Relaxed point defects in Nd6Mg20In3 (R-3m)

Each is one defect in a periodic cell, named by the atoms that it adds and removes. Nearby atoms may have rearranged, and its site needn't be the most stable one. Unless it was free, the lattice is the bulk crystal's, which may come from another functional.

One interstitial H atom (HIn3Mg20Nd6, net moment 0.8 μB), relaxed in r2SCAN with the lattice free:
30
Lattice="5.0546 8.7547 0 5.0546 -8.7547 0 0 5.8365 -8.2962" pbc="T T T"
Mg 2.563 1.483 -8.27
Mg 5.093 5.866 -8.27
Mg 2.569 10.238 -8.27
Mg 5.093 2.944 -7.107
Mg 3.491 7.855 -6.854
Mg 6.695 7.855 -6.854
Mg 5.093 10.631 -6.854
Nd 5.093 -0.643 -6.584
Nd 1.987 4.738 -6.584
Nd 8.2 4.738 -6.584
H 5.093 -2.893 -6.114
Mg 2.66 1.539 -5.146
Mg 7.527 1.539 -5.146
Mg 5.093 5.754 -5.146
Mg 5.093 8.78 -4.293
In 2.559 -1.429 -4.101
In 0.039 2.936 -4.101
Mg 5.093 2.944 -4.106
In 2.573 7.325 -4.101
Mg 5.093 -2.893 -3.971
Mg 5.093 0.12 -3.1
Mg 2.648 4.356 -3.1
Mg 7.539 4.356 -3.1
Nd 2.017 1.168 -1.647
Nd 8.169 1.168 -1.647
Nd 5.093 6.496 -1.647
Mg 5.093 -4.739 -1.371
Mg 3.494 -1.969 -1.371
Mg 6.692 -1.969 -1.371
Mg 5.093 2.944 -1.123
